Relaxed structures: I4/mmm Sr4P2O(001) on Fm-3m SrSe(100)

4 cells of Sr4P2O(001) on 5 of SrSe(100), with [100] along [01-3]; the film is strained by +3.0% and +3.0% in the plane and −1.3% along its normal. The learned potential PET-MAD placed the film on the substrate, for up to three pairs of terminations. DFT then relaxed up to 6 Å on each side of the interface, with the rest of the substrate held and the rest of the film rigid, and the same atoms of each slab alone.

The interface (12 O, 24 P, 30 Se and 78 Sr atoms), relaxed in r2SCAN+rVV10:
144
Lattice="4.4203 8.8405 0 -8.8405 4.4203 0 0 0 53.76" pbc="T T F"
Se 0.001 0.004 7.061
Sr -2.209 2.214 7.142
Se -4.42 4.425 7.061
Se 0.001 4.425 7.061
Sr -6.629 6.634 7.142
Sr -2.209 6.634 7.142
Sr 2.212 6.634 7.142
Se -4.42 8.845 7.061
Se 0.001 8.845 7.061
Sr -2.209 11.054 7.142
Se -2.21 2.214 10.205
Sr -8.835 4.425 10.18
Sr -4.415 4.425 10.18
Sr 0.005 4.425 10.18
Se -6.63 6.634 10.205
Se -2.21 6.634 10.205
Se 2.211 6.634 10.205
Sr -4.415 8.845 10.18
Sr 0.005 8.845 10.18
Se -2.21 11.054 10.205
Se 0 0 13.316
Sr -2.21 2.21 13.316
Se -4.42 4.42 13.316
Se 0 4.42 13.316
Sr -6.63 6.63 13.316
Sr -2.21 6.63 13.316
Sr 2.21 6.63 13.316
Se -4.42 8.841 13.316
Se 0 8.841 13.316
Sr -2.21 11.051 13.316
Sr 0 0 16.442
Se -2.21 2.21 16.442
Sr -4.42 4.42 16.442
Sr 0 4.42 16.442
Se -6.63 6.63 16.442
Se -2.21 6.63 16.442
Se 2.21 6.63 16.442
Sr -4.42 8.841 16.442
Sr 0 8.841 16.442
Se -2.21 11.051 16.442
Sr 2.192 6.542 19.532
Sr -2.198 6.646 19.542
Se 4.403 8.805 19.471
Sr -2.255 2.224 19.596
Se -0.045 4.401 19.572
Se -4.421 4.478 19.574
Sr -6.645 6.668 19.583
Se -4.381 8.846 19.623
Se 0.042 8.8 19.573
Sr -2.135 11.034 19.561
Sr -4.491 13.095 22.375
Se 2.259 6.41 22.626
Se -2.161 6.696 22.64
Se -1.993 11.157 22.631
Se -2.286 2.134 22.746
Sr -4.488 4.695 22.731
Se -6.874 6.595 22.674
Sr -0.198 4.301 22.79
Sr 0.194 8.694 22.754
Sr -4.161 8.982 22.863
Sr -8.017 5.746 25.499
Sr -0.442 11.189 25.524
Sr 2.182 5.56 25.613
Sr -2.026 6.943 25.688
P -5.037 5.585 26.031
P -0.502 4.036 26.089
P 0.822 8.307 26.064
P -3.383 10.086 26.087
Sr -2.166 1.359 28.046
O 0.226 0.594 28.14
Sr -4.412 7.99 28.124
Sr -2.972 4.721 28.19
O -4.301 2.617 28.256
Sr -6.363 3.99 28.327
Sr -5.092 11.483 28.266
O 2.387 5.013 28.385
Sr 0.212 6.197 28.389
O -2.113 7.051 28.357
Sr -1.173 9.347 28.353
Sr 1.093 2.892 28.466
P -0.957 3.839 30.383
P -5.377 6.05 30.383
P 1.253 8.26 30.383
P -3.167 10.47 30.383
Sr 0.146 0.525 31.028
Sr -4.274 2.735 31.028
Sr 2.356 4.945 31.028
Sr -2.064 7.155 31.028
Sr -0.96 3.84 33.392
Sr -5.38 6.05 33.392
Sr 1.25 8.26 33.392
Sr -3.17 10.47 33.392
P 0.145 0.522 34.037
P -4.276 2.732 34.037
P 2.355 4.942 34.037
P -2.066 7.152 34.037
Sr -2.064 1.63 36.144
Sr 1.25 2.735 36.144
Sr -6.484 3.84 36.144
O -0.96 3.841 36.142
Sr -3.17 4.945 36.144
Sr 0.146 6.05 36.144
O -5.381 6.051 36.142
Sr 3.46 7.155 36.144
Sr -4.274 8.26 36.144
O 1.25 8.261 36.142
Sr -0.96 9.365 36.144
O -3.17 10.471 36.142
P 0.148 0.524 38.252
P -4.272 2.734 38.252
P 2.358 4.944 38.252
P -2.062 7.155 38.252
Sr -0.959 3.84 38.897
Sr -5.38 6.05 38.897
Sr 1.251 8.261 38.897
Sr -3.169 10.471 38.897
Sr 0.145 0.525 41.261
Sr -4.275 2.735 41.261
Sr 2.355 4.945 41.261
Sr -2.065 7.155 41.261
P -0.96 3.837 41.906
P -5.381 6.047 41.906
P 1.25 8.257 41.906
P -3.171 10.467 41.906
Sr 1.252 2.737 44.048
Sr -3.168 4.947 44.048
Sr 3.462 7.158 44.048
Sr -0.958 9.368 44.048
O 0.15 0.524 44.138
Sr -2.065 1.633 44.05
O -4.27 2.734 44.138
Sr -6.485 3.843 44.05
O 2.36 4.945 44.138
Sr 0.145 6.053 44.05
O -2.06 7.155 44.138
Sr -4.275 8.263 44.05
P -0.957 3.834 46.142
P -5.378 6.044 46.142
P 1.253 8.254 46.142
P -3.167 10.464 46.142
Sr 0.147 0.533 46.701
Sr -4.273 2.743 46.701
Sr 2.357 4.953 46.701
Sr -2.063 7.163 46.701

The strained slab of I4/mmm Sr4P2O(001) alone (12 O, 24 P and 48 Sr atoms), relaxed in r2SCAN+rVV10:
84
Lattice="4.4203 8.8405 0 -8.8405 4.4203 0 0 0 34.56" pbc="T T F"
Sr -0.113 0.638 6.748
Sr -3.997 2.579 6.748
Sr -2.327 7.268 6.749
Sr -6.209 9.213 6.749
P -1.019 3.686 7.303
P -5.312 6.152 7.301
P 1.318 8.361 7.301
P -3.228 10.316 7.303
Sr -6.487 3.799 9.235
Sr 0.142 6.01 9.234
O 0.149 0.502 9.278
O -4.267 2.71 9.28
O 2.363 4.92 9.28
O -2.061 7.132 9.28
Sr 1.265 2.706 9.374
Sr -3.175 4.925 9.374
Sr 3.456 7.135 9.374
Sr -0.944 9.335 9.374
Sr -2.056 1.61 9.524
Sr -4.267 8.24 9.524
P -0.95 3.822 11.53
P -5.37 6.033 11.53
P 1.26 8.243 11.53
P -3.16 10.453 11.53
Sr 0.153 0.508 12.175
Sr -4.268 2.718 12.175
Sr 2.363 4.928 12.175
Sr -2.057 7.139 12.175
Sr -0.953 3.823 14.539
Sr -5.373 6.033 14.539
Sr 1.257 8.243 14.539
Sr -3.163 10.454 14.539
P 0.152 0.505 15.184
P -4.269 2.715 15.184
P 2.362 4.925 15.184
P -2.059 7.135 15.184
Sr -2.057 1.613 17.291
Sr 1.257 2.718 17.291
Sr -6.477 3.823 17.291
O -0.953 3.824 17.289
Sr -3.163 4.928 17.291
O -5.374 6.034 17.289
Sr 0.153 6.033 17.291
Sr 3.467 7.138 17.291
Sr -4.267 8.243 17.291
O 1.257 8.244 17.289
Sr -0.953 9.348 17.291
O -3.164 10.454 17.289
P 0.155 0.507 19.398
P -4.265 2.717 19.398
P 2.365 4.928 19.398
P -2.055 7.138 19.398
Sr -0.952 3.823 20.044
Sr -5.373 6.034 20.044
Sr 1.258 8.244 20.044
Sr -3.163 10.454 20.044
Sr 0.152 0.508 22.407
Sr -4.268 2.718 22.407
Sr 2.362 4.928 22.407
Sr -2.058 7.138 22.407
P -0.954 3.82 23.053
P -5.374 6.03 23.053
P 1.257 8.24 23.053
P -3.164 10.45 23.053
Sr -2.058 1.616 25.197
Sr 1.259 2.72 25.195
Sr -6.478 3.826 25.197
Sr -3.161 4.931 25.195
Sr 0.152 6.036 25.197
Sr 3.469 7.141 25.195
Sr -4.268 8.246 25.197
Sr -0.951 9.351 25.195
O 0.157 0.507 25.285
O -4.263 2.717 25.285
O 2.367 4.928 25.285
O -2.053 7.138 25.285
P -0.95 3.817 27.289
P -5.371 6.027 27.289
P 1.26 8.237 27.289
P -3.16 10.447 27.289
Sr 0.154 0.516 27.848
Sr -4.266 2.726 27.848
Sr 2.364 4.936 27.848
Sr -2.056 7.146 27.848
